Relaxed structures from a DFT study of one Ne atom on free-standing pristine monolayer 1H-TaS2

They can include metastable forms, forms that only their symmetry keeps from distorting, and reference structures, such as a clean host or a free molecule. Many lattices were held, and may come from another functional. Learned potentials proposed many of the starting structures, and made any amorphous part.

A sheet (1 Ne, 32 S and 16 Ta atoms), relaxed in rev-vdW-DF2:
49
Lattice="13.2938 0 0 -6.6469 11.5128 0 0 0 17" pbc="T T F"
S 1.658 0.96 5.409
S 4.984 0.962 5.422
S 8.311 0.958 5.406
S 11.631 0.96 5.414
S -0.002 3.837 5.408
S 3.324 3.84 5.413
S 6.643 3.84 5.416
S 9.972 3.836 5.409
S -1.66 6.712 5.408
S 1.664 6.716 5.418
S 4.983 6.716 5.412
S 8.306 6.716 5.423
S -3.328 9.597 5.414
S 0.006 9.596 5.408
S 3.322 9.596 5.407
S 6.644 9.597 5.411
Ta -0.001 1.92 6.979
Ta 3.313 1.919 6.978
Ta 6.667 1.915 6.979
Ta 9.968 1.918 6.979
Ta -1.662 4.793 6.978
Ta 1.654 4.791 6.978
Ta 4.986 4.8 6.979
Ta 8.321 4.783 6.98
Ta -3.307 7.674 6.978
Ta -0.005 7.68 6.977
Ta 3.328 7.687 6.978
Ta 6.641 7.683 6.979
Ta -1.652 10.539 6.977
Ta -4.988 10.554 6.977
Ta 1.668 10.556 6.978
Ta 4.982 10.552 6.979
S 1.658 0.959 8.545
S 4.983 0.961 8.533
S 11.632 0.96 8.545
S -0.002 3.838 8.547
S 3.322 3.839 8.544
S 6.643 3.839 8.543
S -1.659 6.712 8.546
S 1.663 6.715 8.537
S 4.982 6.716 8.545
S 8.307 6.717 8.535
S -3.328 9.597 8.541
S 0.005 9.595 8.546
S 3.322 9.596 8.549
S 6.645 9.599 8.548
S 8.311 0.958 8.551
S 9.974 3.836 8.551
Ne 0.346 2.12 11.593

A sheet (1 Ne, 32 S and 16 Ta atoms), relaxed in rev-vdW-DF2:
49
Lattice="13.2938 0 0 -6.6469 11.5128 0 0 0 17" pbc="T T F"
S 1.657 0.96 5.445
S 8.31 0.957 5.44
S 11.63 0.96 5.446
S -0.003 3.838 5.443
S 3.321 3.84 5.446
S 6.642 3.839 5.449
S 9.972 3.836 5.441
S -1.66 6.712 5.443
S 4.981 6.716 5.445
S 0.004 9.594 5.443
S 3.321 9.595 5.442
S 6.643 9.597 5.444
S 4.983 0.961 5.455
S 1.661 6.716 5.451
S 8.306 6.716 5.455
S -3.328 9.596 5.451
Ta -0.004 1.921 7.012
Ta 3.316 1.92 7.011
Ta 6.665 1.913 7.012
Ta 9.966 1.919 7.011
Ta -1.664 4.794 7.012
Ta 1.654 4.793 7.012
Ta 4.984 4.798 7.012
Ta 8.321 4.783 7.012
Ta -3.308 7.671 7.013
Ta -0.005 7.679 7.013
Ta 3.324 7.684 7.012
Ta 6.64 7.68 7.011
Ta -1.65 10.541 7.013
Ta -4.989 10.555 7.012
Ta 1.664 10.556 7.012
Ta 4.979 10.553 7.011
S 1.659 0.961 8.577
S 4.983 0.962 8.569
S 8.31 0.958 8.583
S 11.629 0.961 8.576
S -0.003 3.838 8.581
S 3.321 3.84 8.577
S 6.642 3.839 8.575
S 9.972 3.836 8.583
S -1.66 6.712 8.582
S 1.661 6.716 8.574
S 4.981 6.716 8.578
S 8.305 6.716 8.568
S -3.328 9.596 8.574
S 0.004 9.594 8.582
S 3.321 9.596 8.582
S 6.643 9.595 8.577
Ne 0.024 0.001 11.56

A sheet (1 Ne, 32 S and 16 Ta atoms), relaxed in rev-vdW-DF2:
49
Lattice="13.2938 0 0 -6.6469 11.5128 0 0 0 17" pbc="T T F"
S 5.006 0.95 6.938
S 1.742 1.005 6.929
S 11.557 1.003 6.896
S 6.651 3.835 6.909
S 0.008 3.917 6.873
S 3.328 3.866 6.942
S -1.658 6.728 6.943
S 1.66 6.717 6.92
S 4.962 6.698 6.941
S 8.329 6.703 6.937
S 3.259 9.547 6.872
S 6.648 9.502 6.929
S -3.261 9.558 6.88
S -0.009 9.585 6.943
S 8.28 0.951 6.958
S 9.964 3.867 6.958
Ne 13.271 0.014 8.502
Ta 3.349 1.941 8.501
Ta 9.998 1.903 8.499
Ta 6.632 1.956 8.5
Ta 0.003 2.183 8.5
Ta -1.636 4.799 8.5
Ta 1.66 4.822 8.5
Ta 5.011 4.783 8.5
Ta 8.268 4.792 8.499
Ta 6.64 7.64 8.499
Ta -3.322 7.675 8.5
Ta 0.022 7.662 8.5
Ta 3.302 7.664 8.5
Ta -4.781 10.436 8.5
Ta 4.758 10.419 8.499
Ta 1.673 10.531 8.5
Ta -1.661 10.553 8.5
S 8.28 0.95 10.041
S 9.964 3.867 10.041
S 5.007 0.949 10.063
S 1.742 1.005 10.073
S 11.555 1.004 10.104
S 6.651 3.835 10.091
S 0.008 3.917 10.128
S 3.328 3.867 10.058
S -1.658 6.728 10.057
S 1.66 6.717 10.08
S 4.963 6.698 10.058
S 8.328 6.702 10.062
S 3.259 9.548 10.128
S 6.647 9.501 10.071
S -3.261 9.557 10.12
S -0.009 9.585 10.056

A sheet (1 Ne, 32 S and 16 Ta atoms), relaxed in rev-vdW-DF2:
49
Lattice="13.2938 0 0 -6.6469 11.5128 0 0 0 17" pbc="T T F"
Ne 6.62 11.508 5.421
S 1.659 0.961 8.44
S 4.984 0.962 8.449
S 8.311 0.958 8.434
S 11.63 0.961 8.442
S -0.002 3.838 8.438
S 3.322 3.84 8.441
S 6.643 3.839 8.443
S 9.973 3.836 8.436
S -1.659 6.712 8.436
S 1.662 6.716 8.444
S 4.982 6.716 8.44
S 8.306 6.716 8.45
S -3.327 9.596 8.443
S 0.005 9.594 8.435
S 3.322 9.596 8.436
S 6.644 9.595 8.44
Ta -0.003 1.921 10.006
Ta 3.318 1.92 10.007
Ta 6.667 1.914 10.006
Ta 9.966 1.919 10.008
Ta -1.663 4.794 10.006
Ta 1.656 4.793 10.006
Ta 4.986 4.798 10.006
Ta 8.321 4.782 10.006
Ta -3.307 7.671 10.005
Ta -0.005 7.68 10.005
Ta 3.325 7.684 10.006
Ta 6.641 7.68 10.007
Ta -1.649 10.541 10.005
Ta -4.988 10.555 10.006
Ta 1.665 10.556 10.006
Ta 4.981 10.553 10.007
S 1.659 0.96 11.573
S 4.984 0.961 11.563
S 8.311 0.957 11.579
S 11.631 0.96 11.572
S -0.002 3.838 11.575
S 3.322 3.84 11.572
S 6.643 3.839 11.57
S 9.974 3.836 11.578
S -1.659 6.712 11.575
S 1.662 6.716 11.567
S 4.982 6.716 11.573
S 8.307 6.716 11.563
S -3.327 9.596 11.567
S 0.004 9.594 11.575
S 3.321 9.596 11.576
S 6.644 9.597 11.574
